Relaxed surfaces of TaZn2 (P63/mmc)

Miller indices refer to the conventional cell with roughly a = 5.0 Å, c = 16.2 Å. A slab's termination, or an adsorbate's site, needn't be the most stable one. Unless it was free, the lattice is the bulk crystal's, which may come from another functional.

A (0001) slab (8 Ta and 16 Zn atoms), relaxed in RPBE with the first 12 atoms held:
24
Lattice="5.0828 0 0 -2.5414 4.4018 0 0 0 29.7962" pbc="T T F"
Zn 0 2.935 6.35
Ta 2.541 1.467 6.408
Ta 0 0 7.314
Zn -1.257 2.209 8.76
Zn 1.257 2.209 8.76
Zn 0 4.386 8.76
Ta 0 0 10.268
Zn 2.541 1.467 10.856
Ta 0 2.935 11.342
Zn 1.224 0.707 12.879
Zn 3.859 0.707 12.879
Zn 2.541 2.989 12.879
Ta 0 2.935 14.438
Zn 2.541 1.467 14.901
Ta 0 0 15.487
Zn 2.541 0.005 16.98
Zn 1.275 2.198 16.98
Zn 3.807 2.198 16.98
Ta 0 0 18.573
Zn 0 2.935 19.03
Ta 2.541 1.467 19.583
Zn 0 1.462 21.091
Zn -1.275 3.671 21.091
Zn 1.275 3.671 21.091

A (0001) slab with Cl added as an adsorbate (1 Cl, 24 Ta and 48 Zn atoms), relaxed in RPBE with the first 36 atoms held:
73
Lattice="0 8.8037 0 -7.6242 4.4018 0 0 0 29.7962" pbc="T T F"
Zn 0 1.462 6.198
Zn -6.358 3.671 6.198
Zn -3.807 3.671 6.198
Zn -1.276 3.671 6.198
Zn -2.541 5.864 6.198
Zn -6.349 8.073 6.198
Zn -3.817 8.073 6.198
Zn -1.266 8.073 6.198
Zn -5.083 10.265 6.198
Ta -2.541 1.467 7.704
Ta -5.083 5.869 7.704
Ta 0 5.869 7.704
Zn -5.083 2.935 8.257
Zn 0 2.935 8.257
Zn -2.541 7.336 8.257
Ta 0 0 8.721
Ta -2.541 4.402 8.721
Ta -5.083 8.804 8.721
Zn -3.812 2.201 10.308
Zn -1.271 2.201 10.308
Zn -5.083 4.402 10.308
Zn 0 4.402 10.308
Zn -6.354 6.603 10.308
Zn -3.812 6.603 10.308
Zn -1.271 6.603 10.308
Zn -2.541 8.804 10.308
Zn -6.354 11.005 10.308
Ta 0 0 11.806
Ta -2.541 4.402 11.806
Ta -5.083 8.804 11.806
Zn -2.541 1.467 12.394
Zn -5.083 5.869 12.394
Zn 0 5.869 12.394
Ta -5.083 2.935 12.879
Ta 0 2.935 12.879
Ta -2.541 7.336 12.879
Zn -1.225 0.706 14.41
Zn -2.541 2.988 14.41
Zn -6.398 5.11 14.418
Zn -3.767 5.11 14.418
Zn -1.317 5.108 14.41
Zn -5.083 7.388 14.418
Zn -0.001 7.39 14.41
Zn -6.307 9.511 14.41
Zn -3.859 9.511 14.41
Ta -5.083 2.937 15.979
Ta -7.622 7.335 15.979
Ta -2.544 7.335 15.979
Zn -2.541 1.467 16.428
Zn 0 5.869 16.428
Zn -5.083 5.869 16.452
Ta 0 0 17.046
Ta -2.542 4.402 17.046
Ta -5.083 8.803 17.046
Zn -3.823 2.214 18.524
Zn -1.254 2.204 18.524
Zn -1.287 6.606 18.524
Zn -7.619 8.788 18.524
Zn -2.547 8.788 18.524
Zn -6.342 11.017 18.524
Zn -5.083 4.395 18.577
Zn -6.36 6.606 18.577
Zn -3.806 6.606 18.577
Ta -2.516 4.387 19.974
Ta -5.083 8.833 19.974
Ta -0.025 8.789 19.974
Ta -2.541 1.467 20.88
Zn -0.022 2.947 20.92
Ta 0 5.869 20.88
Zn -2.519 7.349 20.92
Zn -5.083 11.713 20.92
Ta -5.083 5.869 21.052
Cl -5.083 5.869 23.367

A (0001) slab with Cl added as an adsorbate (1 Cl, 24 Ta and 48 Zn atoms), relaxed in RPBE with the first 36 atoms held:
73
Lattice="0 8.8037 0 -7.6242 4.4018 0 0 0 29.7962" pbc="T T F"
Zn 0 1.462 6.198
Zn -6.358 3.671 6.198
Zn -3.807 3.671 6.198
Zn -1.276 3.671 6.198
Zn -2.541 5.864 6.198
Zn -6.349 8.073 6.198
Zn -3.817 8.073 6.198
Zn -1.266 8.073 6.198
Zn -5.083 10.265 6.198
Ta -2.541 1.467 7.704
Ta -5.083 5.869 7.704
Ta 0 5.869 7.704
Zn -5.083 2.935 8.257
Zn 0 2.935 8.257
Zn -2.541 7.336 8.257
Ta 0 0 8.721
Ta -2.541 4.402 8.721
Ta -5.083 8.804 8.721
Zn -3.812 2.201 10.308
Zn -1.271 2.201 10.308
Zn -5.083 4.402 10.308
Zn 0 4.402 10.308
Zn -6.354 6.603 10.308
Zn -3.812 6.603 10.308
Zn -1.271 6.603 10.308
Zn -2.541 8.804 10.308
Zn -6.354 11.005 10.308
Ta 0 0 11.806
Ta -2.541 4.402 11.806
Ta -5.083 8.804 11.806
Zn -2.541 1.467 12.394
Zn -5.083 5.869 12.394
Zn 0 5.869 12.394
Ta -5.083 2.935 12.879
Ta 0 2.935 12.879
Ta -2.541 7.336 12.879
Zn -2.543 2.987 14.415
Zn -6.399 5.108 14.413
Zn -3.764 5.109 14.41
Zn -1.313 5.11 14.422
Zn -5.081 7.389 14.415
Zn 0 7.388 14.417
Zn -6.311 9.512 14.422
Zn -3.86 9.511 14.41
Zn -1.225 9.51 14.413
Ta 0 2.926 15.967
Ta -2.53 7.338 15.994
Ta -5.094 11.74 15.994
Zn -5.079 5.858 16.431
Zn -2.545 10.26 16.431
Zn 0 5.889 16.457
Ta 0 0.001 17.046
Ta -2.536 4.402 17.041
Ta -5.088 8.804 17.041
Zn -1.246 2.208 18.504
Zn 0 4.381 18.51
Zn -6.378 6.61 18.504
Zn -3.802 6.599 18.509
Zn -3.822 11.001 18.509
Zn -5.095 4.387 18.558
Zn -1.271 6.62 18.612
Zn -2.529 8.789 18.558
Zn -6.353 11.021 18.612
Ta -2.506 4.354 19.995
Ta -5.119 8.755 19.995
Ta 0 0.089 20.106
Ta -2.459 1.532 20.878
Zn -4.89 2.894 20.903
Zn 0 2.941 20.93
Ta 0 5.732 20.937
Ta -5.165 5.933 20.878
Zn -2.735 7.296 20.903
Cl 0 7.635 22.486

A (0001) slab with OH added as an adsorbate (1 H, 1 O, 24 Ta and 48 Zn atoms), relaxed in RPBE with the first 36 atoms held:
74
Lattice="0 8.8037 0 -7.6242 4.4018 0 0 0 29.7962" pbc="T T F"
Zn 0 1.462 6.198
Zn -6.358 3.671 6.198
Zn -3.807 3.671 6.198
Zn -1.276 3.671 6.198
Zn -2.541 5.864 6.198
Zn -6.349 8.073 6.198
Zn -3.817 8.073 6.198
Zn -1.266 8.073 6.198
Zn -5.083 10.265 6.198
Ta -2.541 1.467 7.704
Ta -5.083 5.869 7.704
Ta 0 5.869 7.704
Zn -5.083 2.935 8.257
Zn 0 2.935 8.257
Zn -2.541 7.336 8.257
Ta 0 0 8.721
Ta -2.541 4.402 8.721
Ta -5.083 8.804 8.721
Zn -3.812 2.201 10.308
Zn -1.271 2.201 10.308
Zn -5.083 4.402 10.308
Zn 0 4.402 10.308
Zn -6.354 6.603 10.308
Zn -3.812 6.603 10.308
Zn -1.271 6.603 10.308
Zn -2.541 8.804 10.308
Zn -6.354 11.005 10.308
Ta 0 0 11.806
Ta -2.541 4.402 11.806
Ta -5.083 8.804 11.806
Zn -2.541 1.467 12.394
Zn -5.083 5.869 12.394
Zn 0 5.869 12.394
Ta -5.083 2.935 12.879
Ta 0 2.935 12.879
Ta -2.541 7.336 12.879
Zn -1.224 0.707 14.41
Zn -2.539 2.989 14.409
Zn -6.397 5.11 14.419
Zn -3.767 5.11 14.419
Zn -1.316 5.108 14.411
Zn -5.082 7.389 14.419
Zn 0 7.391 14.409
Zn -6.306 9.512 14.41
Zn -3.858 9.512 14.41
Ta -5.081 2.936 15.98
Ta -7.62 7.337 15.978
Ta -2.542 7.337 15.978
Zn -2.54 1.47 16.43
Zn -7.622 10.274 16.43
Zn -5.081 5.868 16.453
Ta -5.08 8.806 17.046
Ta -7.621 4.405 17.051
Ta -2.54 4.405 17.051
Zn -3.82 2.218 18.529
Zn -1.251 2.207 18.523
Zn -1.285 6.609 18.523
Zn -7.612 8.789 18.523
Zn -2.548 8.789 18.523
Zn -6.34 11.021 18.528
Zn -5.08 4.398 18.586
Zn -6.358 6.608 18.574
Zn -3.802 6.608 18.573
Ta -2.494 4.389 19.978
Ta -5.08 8.83 19.981
Ta -0.041 8.791 19.978
Ta -2.529 1.468 20.879
Zn -0.019 2.953 20.921
Ta -0.005 5.87 20.879
Zn -2.515 7.355 20.921
Zn -5.08 11.716 20.923
Ta -5.079 5.913 21.089
O -5.077 5.902 23.001
H -5.067 6.622 23.648

A (0001) slab with OH added as an adsorbate (1 H, 1 O, 24 Ta and 48 Zn atoms), relaxed in RPBE with the first 36 atoms held:
74
Lattice="0 8.8037 0 -7.6242 4.4018 0 0 0 29.7962" pbc="T T F"
Zn 0 1.462 6.198
Zn -6.358 3.671 6.198
Zn -3.807 3.671 6.198
Zn -1.276 3.671 6.198
Zn -2.541 5.864 6.198
Zn -6.349 8.073 6.198
Zn -3.817 8.073 6.198
Zn -1.266 8.073 6.198
Zn -5.083 10.265 6.198
Ta -2.541 1.467 7.704
Ta -5.083 5.869 7.704
Ta 0 5.869 7.704
Zn -5.083 2.935 8.257
Zn 0 2.935 8.257
Zn -2.541 7.336 8.257
Ta 0 0 8.721
Ta -2.541 4.402 8.721
Ta -5.083 8.804 8.721
Zn -3.812 2.201 10.308
Zn -1.271 2.201 10.308
Zn -5.083 4.402 10.308
Zn 0 4.402 10.308
Zn -6.354 6.603 10.308
Zn -3.812 6.603 10.308
Zn -1.271 6.603 10.308
Zn -2.541 8.804 10.308
Zn -6.354 11.005 10.308
Ta 0 0 11.806
Ta -2.541 4.402 11.806
Ta -5.083 8.804 11.806
Zn -2.541 1.467 12.394
Zn -5.083 5.869 12.394
Zn 0 5.869 12.394
Ta -5.083 2.935 12.879
Ta 0 2.935 12.879
Ta -2.541 7.336 12.879
Zn -1.225 0.707 14.415
Zn -2.543 2.986 14.416
Zn -6.399 5.108 14.414
Zn -3.765 5.109 14.411
Zn -1.313 5.11 14.419
Zn -5.081 7.389 14.415
Zn 0 7.389 14.414
Zn -6.311 9.512 14.42
Zn -3.86 9.511 14.413
Ta 0 2.924 15.97
Ta -2.529 7.341 15.995
Ta -5.096 11.741 15.989
Zn -5.081 5.863 16.432
Zn -2.544 10.261 16.436
Zn -0.002 5.893 16.452
Ta -2.534 4.404 17.035
Ta -5.089 8.808 17.042
Ta -0.001 8.801 17.045
Zn -1.243 2.208 18.512
Zn -5.096 4.389 18.545
Zn -6.376 6.613 18.514
Zn -3.804 6.606 18.508
Zn -7.623 8.778 18.493
Zn -3.822 11.008 18.512
Zn -1.274 6.621 18.611
Zn -2.527 8.795 18.569
Zn -6.35 11.021 18.6
Ta -2.507 4.367 19.988
Ta -5.126 8.79 20.002
Ta -7.609 4.463 20.153
Ta -2.457 1.564 20.879
Zn -4.863 2.949 20.909
Ta -5.171 5.912 20.873
Zn -2.787 7.338 20.918
Ta -7.615 10.143 20.919
Zn -7.615 7.332 20.953
O -0.098 7.518 21.973
H -6.998 12.242 22.544
